HgSc4Sb4S (R3m)

This crystal was modelled from CdIn4Sb4S (R3m; itself a constructed crystal) by replacing Cd by Hg, then replacing In by Sc.

The geometry is from PBEsol (our DFT code, 420 eV cutoff) under symmetry constraints. Values from the hybrid HSE06 (our DFT code), the machine-learned potential PET-OMat-S and r2SCAN (our DFT code) follow a separate relaxation.

Computing times, on virtual CPUs of a shared AMD EPYC server
Method | k-points | One run
PBEsol (our DFT code) | 7×7×7 | 97 s on 1 CPU
r2SCAN (our DFT code) | 7×7×7 | 95 s on 1 CPU
mBEEF (VASP) | 7×7×7 | not given
HSE06 (our DFT code) | 7×7×7 | 65 s on 16 CPUs
HSE06 (VASP) | 4×4×4 | not given
PET-OMat-S | n/a | under 1 s on 1 CPU
One run is the wall time to compute the 10-atom cell from scratch, at fixed geometry with those k-points, plus any analysis of its bands, orbitals and charges, which differs between methods.

A machine-learned potential finds that this structure, once disturbed, distorts and gains at least 379 meV per atom. Spin-orbit coupling is left out of the properties listed below, though the crystal holds Hg and Sb. The formation energy's elemental references include the S8 molecule.

The crystal is trigonal (R3m). Its primitive cell in POSCAR format:
HgSc4Sb4S
1.0
2.2491 3.8956 0
-2.2491 3.8956 0
0 -2.5971 18.6765
S Hg Sc Sb
1 1 4 4
Direct
0.6524 0.6524 0.9574
0.0002 0.0002 0.0007
0.8037 0.8037 0.4111
0.6094 0.6094 0.8282
0.4008 0.4008 0.2023
0.2066 0.2066 0.6199
0.8539 0.8539 0.5618
0.4511 0.4511 0.3533
0.2568 0.2568 0.7704
0.0488 0.0488 0.1463

Hg has 3 S at 2.72 and 1 Sb at 2.72 Å.

At 0 K, PBEsol finds a vibration that is very soft or unstable.

Property | PBEsol | HSE06 | PET-OMat-S | r2SCAN
Band gap (eV) | 0.49 | 1.28 | n/a | 0.88
Formation energy (eV/atom) | −0.394 | −0.605 | −0.428 | −0.613
Volume per atom (Å³) | 32.73 | 33.95 | 34.44 | 33.93
Harmonic-mean electron mass (m_e) | n/a | 0.423 | n/a | 0.450
Highest TO phonon at Γ (cm⁻¹) | 374 | n/a | 367 | 381

In PBEsol the gap is indirect.